Relaxed structures from a DFT study of these cases:
- an O vacancy with added 2 H near the interface of amorphous HfO2 on amorphous InGa3Zn2O8
- an O vacancy near the interface of amorphous HfO2 on amorphous InGa3Zn2O8

They can include metastable forms and reference structures, such as a clean host or a free molecule. Learned potentials proposed many of the starting structures, and made any amorphous part.

A periodic cell (Ga30H2Hf40In10O159Zn20, charge +4), relaxed in r2SCAN:
261
Lattice="11 0 0 0 11 0 0 0 25.96" pbc="T T T"
O 6.253 8.451 0.048
Ga 0.824 4.995 0.165
O 0.604 1.426 0.515
Ga 1.802 9.457 0.631
O 4.23 10.953 0.657
O 4.529 5.791 0.767
Zn 4.822 1.819 0.993
O 10.26 5.935 0.977
O 0.466 8.207 1.041
O 3.388 8.464 1.034
In 9.776 2.514 1.166
O 7.744 10.036 1.31
O 1.818 5.718 1.63
Zn 7.334 0.922 1.673
O 7.174 5.863 1.709
Zn 7.055 8.039 1.798
Zn 2.599 3.834 1.935
Zn 5.698 4.537 1.946
In 9.784 9.881 1.888
O 3.172 1.959 2.145
O 6.295 2.643 2.137
O 1.028 10.444 2.059
Ga 1.401 1.343 2.246
Ga 4.418 9.805 2.152
Ga 0.575 6.892 2.395
O 8.958 7.863 2.393
O 0.724 3.162 2.535
Ga 8.899 5.776 2.518
In 3.575 6.698 2.541
O 9.3 0.965 2.608
O 9.075 3.859 2.693
O 5.737 0.103 2.821
O 5.249 8.102 2.943
O 4.006 4.588 3.098
O 1.809 7.869 3.512
O 3.29 10.319 3.545
Zn 7.546 3.106 3.579
O 10.57 5.96 3.623
Zn 4.064 1.137 3.766
Ga 10.985 4.142 3.944
Ga 1.446 9.85 3.864
O 10.289 9.708 4.073
O 1.078 0.87 4.202
O 8.113 6.159 4.277
Ga 6.677 10.727 4.303
In 9.086 7.996 4.563
In 9.95 0.846 4.665
Ga 3.27 4.464 4.836
O 3.59 6.39 4.84
Ga 5.656 7.933 4.775
O 7.166 9.038 4.77
O 6.478 3.758 4.995
O 3.505 2.495 5.108
O 1.449 4.572 5.115
O 7.899 0.825 5.178
O 10.074 3.06 5.196
O 5.37 0.36 5.537
Ga 2.451 7.754 5.461
Ga 7.25 5.281 5.596
O 1.557 9.338 5.681
O 4.236 8.592 5.874
O 6.134 6.666 5.995
In 1.808 1.538 6.057
Zn 5.131 2.919 6.113
O 9.799 7.806 6.552
Ga 4.383 10.223 6.641
O 10.814 0.414 6.73
Ga 6.984 0.577 6.828
Zn 4.441 6.456 6.815
Zn 10.993 9.336 6.785
O 3.895 4.502 6.859
Ga 10.195 3.521 6.974
Zn 1.492 5.106 7.047
O 8.274 4.947 7.129
O 2.096 6.975 7.233
O 2.957 0.209 7.305
O 1.055 3.007 7.329
O 6.262 2.162 7.46
Ga 9.207 6.517 7.715
O 5.86 10.229 7.806
O 8.308 10.59 7.829
O 9.144 2.4 7.952
O 10.619 5.084 8.024
Ga 9.758 0.69 8.245
O 7.632 7.393 8.447
Ga 7.274 9.203 8.549
O 4.401 6.693 8.748
O 0.462 9.628 8.737
In 7.543 3.547 8.751
Ga 4.031 4.509 8.783
Ga 2.168 10.445 8.811
Zn 5.319 1.436 8.972
Ga 2.647 7.279 9.05
Zn 1.564 2.653 9.135
O 3.612 2.717 9.152
O 5.821 4.579 9.261
O 3.347 9.105 9.265
O 2.383 5.279 9.466
O 9.976 6.884 9.629
In 6.212 6.555 9.78
O 1.84 0.834 9.981
O 6.92 2.004 10.007
Ga 10.366 4.824 9.993
O 9.656 0.555 10.137
H 9.135 6.973 10.1
Ga 10.901 8.532 10.149
O 6.367 8.857 10.24
H 9.268 10.193 10.226
O 4.659 0.362 10.35
O 0.055 3.071 10.266
O 9.002 9.192 10.301
O 8.533 4.645 10.399
O 1.496 7.609 10.562
Ga 4.627 9.584 10.576
Ga 8.077 1.167 11.027
Zn 0.414 0.384 11.128
In 3.515 1.891 11.122
Ga 2.114 5.232 11.326
O 0.277 5.225 11.603
O 3.485 3.986 11.667
O 5.519 6.362 11.713
Ga 7.663 9.153 11.655
O 0.262 9.51 11.813
O 7.371 10.874 12.191
In 10.543 2.91 12.348
Zn 7.922 4.123 12.263
O 4.478 9.072 12.301
O 8.541 2.137 12.5
Ga 4.923 4.819 12.459
Ga 1.313 8.05 12.528
O 2.27 6.388 12.818
O 3.245 0.999 12.898
O 0.346 1.068 12.931
O 7.723 7.915 12.929
O 6.252 3.766 13.105
Zn 5.768 7.742 13.098
O 10.735 7.404 13.374
O 1.204 3.554 13.523
Zn 10.473 10.294 13.473
O 9.494 4.392 13.559
Zn 3.641 10.153 13.613
Hf 0.283 5.479 13.792
Hf 7.428 0.916 14.117
O 2.249 8.631 14.091
O 4.358 5.264 14.214
Hf 2.015 1.828 14.265
Zn 9.07 7.587 14.405
O 8.913 10.724 14.599
Hf 3.259 6.9 14.723
O 5.055 7.875 14.868
O 5.81 1.91 15.003
Hf 5.394 3.847 15.236
O 0.334 10.425 15.157
O 6.199 10.493 15.171
O 8.668 2.177 15.273
O 1.676 5.697 15.278
O 3.06 10.957 15.313
O 3.273 2.866 15.481
O 10.087 5.881 15.514
O 7.118 4.938 15.642
Hf 8.972 4.159 15.782
O 0.793 1.817 15.881
O 8.136 7.998 16.003
Hf 10.037 0.792 16.087
Hf 1.599 9.369 16.206
Hf 4.772 0.603 16.319
Hf 6.263 8.757 16.36
O 2.795 7.645 16.601
O 0.046 8.031 16.786
O 10.985 4.003 16.938
Hf 0.654 6.085 17.014
Hf 1.939 2.972 17.207
O 5.317 4.015 17.221
O 4.784 9.787 17.398
O 10.024 10.37 17.537
O 5.559 7.207 17.571
O 6.103 1.187 17.719
O 8.474 4.275 17.706
Hf 9.149 8.475 17.78
O 3.571 1.765 17.853
O 9.644 1.832 17.858
Hf 6.815 5.554 17.882
O 2.181 10.125 17.889
O 2.17 4.848 17.986
O 7.401 9.582 17.991
Hf 3.727 8.078 18.448
O 1.139 1.826 18.677
O 8.247 6.815 18.662
Hf 5.322 2.794 18.898
Hf 10.14 3.636 18.888
O 10.791 5.752 18.873
O 1.75 7.584 19.083
Hf 10.216 0.464 19.254
Hf 6.62 0.025 19.353
Hf 2.754 0.488 19.363
O 6.198 4.685 19.551
O 3.904 6.385 19.606
O 10.135 8.4 19.581
O 7.021 2.097 19.881
Hf 1.829 5.664 19.923
O 4.721 0.965 20.022
O 3.571 9.456 20.015
O 0.878 10.739 20.181
O 8.515 10.821 20.154
O 8.93 4.512 20.261
O 0.789 3.949 20.354
O 9.975 2.096 20.464
O 4.192 3.455 20.466
Hf 9.474 6.487 20.458
Hf 0.91 8.757 20.573
O 6.253 9.826 20.986
O 2.414 1.583 21.184
Hf 4.757 5.351 21.214
Hf 7.632 3.35 21.329
O 0.408 6.772 21.312
O 8.107 7.705 21.357
Hf 0.639 2.353 21.571
O 2.708 5.671 21.751
Hf 4.46 9.101 21.881
Hf 8.186 9.651 21.858
O 5.317 7.227 22
O 10.342 9.465 22.004
Hf 4.242 2.051 22.06
O 6.635 4.957 22.061
O 2.338 8.485 22.094
O 9.12 5.721 22.511
O 4.298 0.014 22.568
O 6.25 2.215 22.56
O 8.757 2.83 22.941
O 4.233 4.016 22.939
Hf 7.244 6.734 22.977
Hf 1.676 6.835 23.094
O 0.582 3.519 23.201
O 0.45 1.001 23.301
O 7.125 8.79 23.473
O 8.714 10.774 23.533
Hf 10.726 10.202 23.809
Hf 9.715 4.384 23.853
O 3.187 1.785 24.088
O 0.461 8.285 24.093
O 4.216 8.953 24.058
Hf 7.14 2.286 24.447
O 0.298 5.869 24.509
O 5.774 6.033 24.503
O 3.09 6.363 24.458
Hf 3.929 10.902 24.588
O 6.112 0.385 24.784
Hf 1.286 2.199 24.753
Hf 4.169 4.528 24.814
O 8.467 6.829 24.769
O 8.045 4.067 25.003
O 1.884 10.42 25.038
Hf 7.512 9.975 25.146
Hf 4.603 7.514 25.411
O 5.452 3.072 25.478
Hf 10.214 7.449 25.462
O 9.651 9.494 25.548
O 10.701 3.571 25.577
O 2.373 3.858 25.717
Zn 7.26 5.621 25.793
O 8.293 1.443 25.928

A periodic cell (Ga30H2Hf40In10O159Zn20, charge +4), relaxed in r2SCAN:
261
Lattice="11 0 0 0 11 0 0 0 25.96" pbc="T T T"
O 6.201 8.442 0.005
Ga 0.817 4.927 0.11
O 0.585 1.439 0.507
Ga 1.779 9.419 0.547
O 4.354 10.963 0.674
O 4.462 5.744 0.807
Zn 4.817 1.863 0.928
O 10.219 5.884 0.918
O 0.406 8.194 0.871
O 3.385 8.475 0.95
In 9.702 2.452 1.062
O 7.684 9.978 1.296
O 1.768 5.648 1.581
Zn 7.268 0.84 1.714
O 7.137 5.823 1.682
Zn 7.057 7.974 1.721
In 9.772 9.816 1.789
Zn 5.627 4.566 2.012
O 1.047 10.411 1.96
O 3.19 1.993 2.111
Zn 2.629 3.881 2.141
Ga 4.517 9.783 2.119
Ga 1.419 1.327 2.196
O 6.178 2.649 2.166
Ga 0.451 6.849 2.235
O 8.972 7.794 2.296
Ga 8.863 5.624 2.447
O 9.339 0.868 2.478
In 3.433 6.819 2.465
O 0.794 3.164 2.566
O 8.985 3.732 2.585
O 5.279 8.091 2.859
O 5.795 0.065 3.03
O 1.661 7.845 3.233
O 3.946 4.784 3.338
O 10.523 5.893 3.545
O 3.355 10.188 3.511
Zn 7.547 2.901 3.56
Zn 4.092 1.079 3.662
Ga 1.503 9.674 3.689
Ga 0.141 4.179 3.946
O 10.308 9.59 4.003
O 1.131 0.75 4.078
O 8.108 6.058 4.224
In 9.11 7.882 4.434
In 10.056 0.779 4.484
Ga 6.758 10.616 4.502
Ga 5.577 7.793 4.689
O 3.618 6.941 4.777
O 7.171 8.863 4.789
O 8.017 0.953 4.957
O 10.277 3.001 5.09
O 6.65 3.514 5.112
Ga 3.302 5.078 5.069
O 1.453 4.908 5.193
O 3.615 1.988 5.257
Ga 7.29 5.143 5.532
O 1.687 9.41 5.592
O 5.953 6.361 5.761
O 5.852 0.257 6.008
In 1.945 0.993 5.991
Ga 2.88 8.11 5.977
Zn 5.048 2.906 6.099
O 10.038 7.5 6.429
O 4.662 8.637 6.387
O 10.723 0.13 6.507
Zn 0.72 6.118 6.547
Zn 0.044 9.195 6.628
Ga 7.425 1.17 6.734
O 3.964 4.521 6.708
Ga 10.578 3.266 6.857
Ga 4.747 10.345 7.109
O 8.148 5.151 7.208
O 1.029 2.271 7.393
Zn 5.475 7.043 7.424
O 2.089 7.272 7.449
O 3.044 10.921 7.456
O 9.114 2.221 7.551
O 6.328 2.417 7.576
O 10.826 4.865 7.752
Ga 8.96 6.719 7.779
O 8.209 10.715 7.768
Ga 9.878 0.525 8.093
O 7.322 7.635 8.182
Ga 3.569 4.589 8.507
In 7.834 3.632 8.643
Ga 7.303 9.406 8.745
O 0.381 9.578 8.652
O 5.687 10.343 8.676
O 4.481 6.29 8.927
Ga 2.175 10.124 8.887
Zn 1.845 2.329 9.044
O 3.784 2.871 9.092
Zn 5.439 1.644 9.16
O 10.024 6.846 9.325
Ga 2.674 7.182 9.3
O 2.072 5.334 9.493
O 3.467 8.927 9.49
H 10.196 2.855 9.584
Ga 0.003 5.225 9.648
O 9.747 3.638 9.932
O 1.98 0.534 10.001
O 9.781 0.672 9.997
O 7.118 2.243 10.085
Ga 10.765 8.453 10.054
O 8.935 9.288 10.127
H 9.315 10.241 10.129
O 7.279 4.984 10.152
In 6.186 6.654 10.249
O 6.472 8.75 10.444
O 1.368 7.675 10.608
Ga 4.808 9.855 10.575
O 4.819 0.693 10.694
O 1.348 2.921 10.814
Ga 8.242 1.175 11.015
Zn 0.527 0.348 11.179
In 3.309 1.911 11.297
O 0.125 5.169 11.539
Zn 7.254 3.726 11.627
O 3.686 3.969 11.673
Ga 1.94 4.588 11.704
Ga 7.817 9.121 11.745
O 0.043 9.481 11.814
O 5.047 6.632 11.932
In 10.368 3.153 12.177
O 7.606 10.873 12.171
O 4.701 9.408 12.343
O 8.39 2.32 12.437
Ga 1.178 7.946 12.503
Ga 4.743 5.024 12.673
O 10.951 1.212 12.783
O 2.786 0.802 12.944
O 2.152 6.229 12.893
O 7.697 7.857 12.974
O 6.265 4.139 13.134
Zn 5.734 7.995 13.205
O 1.309 3.616 13.366
O 10.634 7.345 13.412
Zn 10.394 10.352 13.477
Zn 3.55 10.114 13.634
O 9.728 4.228 13.87
Hf 0.275 5.507 13.947
O 2.157 8.584 13.998
Hf 7.327 0.885 14.175
Hf 1.553 1.75 14.195
O 4.284 5.215 14.483
Zn 8.959 7.421 14.501
O 8.9 10.731 14.651
O 5.649 2.039 14.806
Hf 3.193 6.923 14.777
O 4.962 7.941 14.938
O 0.562 10.849 15.025
Hf 5.758 4.028 15.18
O 6.14 10.618 15.244
O 8.383 2.172 15.362
O 1.663 5.662 15.428
O 2.962 2.353 15.53
O 3.291 10.525 15.503
O 0.291 2.26 15.731
O 7.343 5.098 15.693
O 10.079 5.961 15.654
Hf 9.153 4.1 15.902
O 8.001 8.034 16.019
Hf 9.893 0.875 16.106
Hf 4.545 0.94 16.195
Hf 1.555 9.48 16.198
Hf 6.167 8.874 16.453
O 2.727 7.724 16.614
O 0.012 8.12 16.699
O 5.375 4.02 17.136
O 10.954 4.147 17.113
Hf 1.795 3.019 17.175
Hf 0.688 6.228 17.151
O 10.126 10.4 17.462
O 5.944 1.241 17.618
O 5.511 7.217 17.572
Hf 9.136 8.512 17.72
O 8.437 4.271 17.792
O 3.479 1.89 17.908
O 9.5 1.853 17.869
Hf 6.843 5.612 17.893
O 7.475 9.692 17.903
O 4.897 9.782 17.853
O 2.104 10.162 17.898
O 2.187 4.835 18.046
Hf 3.698 8.092 18.47
O 1.02 1.82 18.567
O 8.254 6.873 18.65
Hf 5.247 2.848 18.855
Hf 10.067 3.66 18.968
O 10.756 5.78 18.955
O 1.666 7.519 18.981
Hf 10.064 0.432 19.244
Hf 6.407 10.975 19.22
Hf 2.663 0.53 19.352
O 6.136 4.731 19.536
O 10.138 8.469 19.522
O 3.859 6.462 19.68
O 6.904 2.1 19.808
O 4.616 0.965 20.004
Hf 1.785 5.628 19.961
O 3.258 9.446 20.077
O 8.348 10.825 20.096
O 0.761 10.812 20.192
O 8.885 4.566 20.339
O 9.879 2.084 20.449
O 0.737 3.915 20.377
O 4.141 3.479 20.456
Hf 9.458 6.551 20.482
Hf 0.955 8.797 20.505
O 6.102 9.769 20.893
O 2.349 1.602 21.158
Hf 4.726 5.356 21.23
Hf 7.542 3.328 21.266
O 0.399 6.83 21.29
O 8.013 7.714 21.316
Hf 0.551 2.284 21.564
O 2.658 5.655 21.778
Hf 8.05 9.666 21.787
Hf 4.353 9.083 21.881
O 10.219 9.477 21.922
Hf 4.189 2.043 22.024
O 5.25 7.219 22.046
O 6.611 4.954 22.057
O 2.265 8.496 22.141
O 6.199 2.196 22.507
O 4.234 10.997 22.546
O 9.122 5.81 22.554
O 8.7 2.827 22.872
O 4.202 4.001 22.918
Hf 7.198 6.742 22.975
Hf 1.619 6.833 23.09
O 0.539 3.473 23.168
O 0.394 0.963 23.277
O 7.066 8.793 23.44
O 8.611 10.803 23.466
Hf 10.595 10.186 23.714
Hf 9.689 4.348 23.795
O 0.351 8.281 24.012
O 4.184 8.944 24.044
O 3.178 1.771 24.056
Hf 7.111 2.248 24.382
O 0.255 5.843 24.477
O 5.723 5.985 24.506
O 3.038 6.35 24.461
Hf 3.936 10.899 24.574
O 6.068 0.377 24.695
Hf 1.275 2.154 24.726
Hf 4.118 4.494 24.792
O 8.342 6.827 24.797
O 8.051 4.005 24.986
O 1.914 10.456 25.021
Hf 7.449 9.965 25.12
O 5.446 3.059 25.416
Hf 10.134 7.412 25.376
Hf 4.565 7.484 25.372
O 10.662 3.529 25.519
O 9.555 9.48 25.471
O 2.33 3.814 25.623
Zn 7.198 5.52 25.768
O 8.183 1.367 25.914

A periodic cell (Ga30H2Hf40In10O159Zn20, charge +4), relaxed in r2SCAN:
261
Lattice="11 0 0 0 11 0 0 0 25.96" pbc="T T T"
O 6.216 8.428 0.001
Ga 0.815 4.922 0.123
O 0.586 1.435 0.5
Ga 1.78 9.404 0.546
O 4.358 10.957 0.671
O 4.465 5.736 0.806
Zn 4.815 1.861 0.926
O 10.217 5.873 0.927
O 0.425 8.165 0.865
O 3.39 8.468 0.951
In 9.695 2.441 1.061
O 7.677 9.976 1.301
O 1.77 5.637 1.595
Zn 7.263 0.837 1.724
O 7.139 5.82 1.684
Zn 7.061 7.966 1.724
In 9.768 9.816 1.799
Zn 5.631 4.561 2.026
O 1.032 10.399 1.95
O 3.186 1.989 2.104
Ga 4.519 9.778 2.12
Ga 1.413 1.321 2.193
O 6.173 2.637 2.171
Zn 2.631 3.875 2.166
Ga 0.448 6.839 2.246
O 8.981 7.797 2.295
O 9.342 0.859 2.479
Ga 8.861 5.595 2.454
In 3.431 6.812 2.47
O 0.789 3.159 2.566
O 8.961 3.708 2.581
O 5.276 8.083 2.858
O 5.792 0.056 3.04
O 1.654 7.841 3.244
O 3.955 4.781 3.349
O 3.348 10.187 3.499
Zn 7.54 2.872 3.584
O 10.517 5.874 3.55
Zn 4.097 1.079 3.655
Ga 1.498 9.676 3.683
Ga 0.156 4.169 3.962
O 10.305 9.585 4.028
O 1.132 0.743 4.067
O 8.101 6.043 4.224
In 9.095 7.872 4.43
In 10.056 0.788 4.493
Ga 6.752 10.614 4.519
Ga 5.572 7.79 4.69
O 3.616 6.936 4.784
O 7.165 8.856 4.785
O 8.01 0.959 4.95
O 10.274 2.996 5.092
O 6.635 3.506 5.123
Ga 3.318 5.068 5.089
O 1.467 4.91 5.185
O 3.625 1.978 5.253
Ga 7.283 5.13 5.539
O 1.69 9.432 5.593
O 5.951 6.357 5.759
O 5.872 0.235 6.042
In 1.963 0.962 5.985
Ga 2.865 8.113 5.969
Zn 5.053 2.872 6.128
O 10.012 7.504 6.421
O 4.648 8.63 6.392
O 10.725 0.161 6.505
Zn 0.695 6.094 6.54
Zn 0.005 9.219 6.567
O 3.972 4.509 6.736
Ga 7.469 1.15 6.758
Ga 10.573 3.212 6.87
Ga 4.777 10.319 7.149
O 8.125 5.138 7.223
O 1.091 2.296 7.352
Zn 5.42 7.024 7.41
O 2.053 7.269 7.428
O 3.07 10.916 7.473
O 9.108 2.188 7.554
O 6.327 2.375 7.599
O 10.826 4.829 7.743
Ga 8.931 6.716 7.768
O 8.237 10.682 7.765
Ga 9.911 0.439 8.162
O 7.274 7.605 8.217
Ga 3.586 4.564 8.544
In 7.82 3.594 8.649
O 0.332 9.663 8.624
O 5.724 10.311 8.72
Ga 7.386 9.392 8.826
O 4.462 6.287 8.943
Ga 2.156 10.128 8.883
Zn 1.818 2.308 9.036
O 3.792 2.833 9.12
Zn 5.463 1.574 9.195
O 10.008 6.834 9.29
Ga 2.603 7.185 9.268
O 2.067 5.332 9.516
O 3.444 8.906 9.46
Ga 10.956 5.22 9.628
H 10.069 2.806 9.651
O 9.703 3.661 9.948
O 1.994 0.52 10.025
O 9.885 0.901 9.988
Ga 10.648 8.536 10.019
O 7.145 2.16 10.101
In 6.257 6.665 10.145
O 8.882 9.215 10.087
O 7.136 4.892 10.16
O 6.433 8.714 10.519
O 1.284 7.739 10.553
Ga 4.803 9.813 10.555
O 4.831 0.637 10.763
O 1.349 2.92 10.799
Ga 8.306 1.07 11
Zn 0.462 0.353 11.133
In 3.304 1.9 11.272
O 0.117 5.174 11.524
Zn 7.154 3.583 11.62
O 3.688 3.991 11.629
Ga 1.929 4.598 11.626
Ga 7.96 9.078 11.68
O 0.01 9.512 11.839
O 5.027 6.673 11.899
H 4.424 7.469 11.92
In 10.337 3.152 12.149
O 7.622 10.812 12.184
O 4.47 9.148 12.279
O 8.364 2.245 12.453
Ga 1.137 7.973 12.463
Ga 4.659 5.038 12.695
O 10.985 1.245 12.784
O 2.196 6.274 12.832
O 2.854 0.837 12.979
O 7.732 7.916 13.014
O 6.242 4.254 13.089
O 1.341 3.652 13.337
O 10.623 7.327 13.373
Zn 5.905 8.29 13.37
Zn 10.416 10.387 13.486
Zn 3.476 10.096 13.615
O 9.745 4.221 13.852
Hf 0.289 5.505 13.906
O 2.099 8.591 14.012
Hf 7.385 0.895 14.146
Hf 1.569 1.801 14.166
O 4.277 5.253 14.494
Zn 8.991 7.423 14.529
O 8.933 10.739 14.676
O 5.706 2.067 14.767
Hf 3.178 6.963 14.784
O 4.952 7.979 14.947
O 0.592 10.878 15.028
Hf 5.775 4.054 15.161
O 6.145 10.601 15.184
O 8.427 2.184 15.355
O 1.664 5.684 15.398
O 2.997 2.387 15.51
O 3.318 10.523 15.508
O 10.092 5.967 15.626
O 0.335 2.278 15.73
O 7.358 5.111 15.67
Hf 9.167 4.112 15.888
O 7.997 8.04 16.03
Hf 9.93 0.894 16.112
Hf 4.558 0.976 16.145
Hf 1.548 9.501 16.208
Hf 6.176 8.9 16.49
O 2.72 7.735 16.62
O 0.01 8.124 16.69
O 5.387 4.019 17.109
O 10.961 4.16 17.102
Hf 0.693 6.23 17.137
Hf 1.815 3.031 17.166
O 10.169 10.409 17.461
O 5.934 1.231 17.596
O 5.514 7.218 17.556
Hf 9.152 8.525 17.72
O 8.445 4.279 17.774
O 3.488 1.899 17.89
O 9.512 1.856 17.873
Hf 6.853 5.623 17.884
O 7.501 9.726 17.898
O 4.925 9.764 17.909
O 2.13 10.165 17.904
O 2.191 4.856 18.032
Hf 3.695 8.099 18.48
O 1.037 1.835 18.557
O 8.259 6.887 18.644
Hf 5.252 2.854 18.838
O 10.758 5.792 18.943
Hf 10.075 3.667 18.959
O 1.665 7.533 18.985
Hf 6.405 10.984 19.228
Hf 10.062 0.433 19.251
Hf 2.666 0.546 19.344
O 6.131 4.744 19.514
O 10.14 8.485 19.523
O 3.859 6.468 19.678
O 6.907 2.106 19.79
O 4.618 0.973 19.997
Hf 1.784 5.64 19.957
O 3.252 9.449 20.09
O 8.349 10.834 20.107
O 0.765 10.823 20.186
O 8.88 4.569 20.32
O 9.883 2.092 20.446
O 4.153 3.48 20.446
O 0.737 3.925 20.368
Hf 9.461 6.553 20.477
Hf 0.962 8.808 20.516
O 6.108 9.779 20.905
O 2.35 1.617 21.154
Hf 4.728 5.357 21.226
Hf 7.552 3.324 21.262
O 0.401 6.834 21.285
O 8.02 7.717 21.313
Hf 0.552 2.296 21.566
O 2.658 5.655 21.773
Hf 8.058 9.668 21.796
Hf 4.354 9.084 21.885
O 10.231 9.488 21.925
Hf 4.191 2.046 22.022
O 6.615 4.951 22.043
O 5.257 7.219 22.041
O 2.266 8.495 22.153
O 4.225 0 22.543
O 6.204 2.192 22.496
O 9.126 5.801 22.535
O 8.703 2.832 22.872
O 4.205 4.001 22.913
Hf 7.204 6.737 22.97
Hf 1.618 6.827 23.093
O 0.531 3.483 23.168
O 0.398 0.966 23.275
O 7.091 8.783 23.45
O 8.62 10.804 23.475
Hf 10.605 10.186 23.724
Hf 9.681 4.358 23.806
O 0.341 8.272 24.008
O 4.199 8.944 24.045
O 3.175 1.771 24.057
Hf 7.11 2.238 24.378
O 0.258 5.839 24.486
O 5.726 5.979 24.501
O 3.044 6.353 24.456
Hf 3.931 10.898 24.573
O 6.064 0.37 24.683
Hf 1.271 2.164 24.724
Hf 4.119 4.491 24.792
O 8.359 6.781 24.785
O 8.045 3.989 24.992
O 1.911 10.436 25.014
Hf 7.452 9.97 25.129
O 5.445 3.051 25.409
Hf 10.135 7.407 25.383
Hf 4.572 7.48 25.374
O 10.658 3.526 25.523
O 9.558 9.472 25.48
O 2.326 3.82 25.614
Zn 7.192 5.508 25.772
O 8.177 1.348 25.911
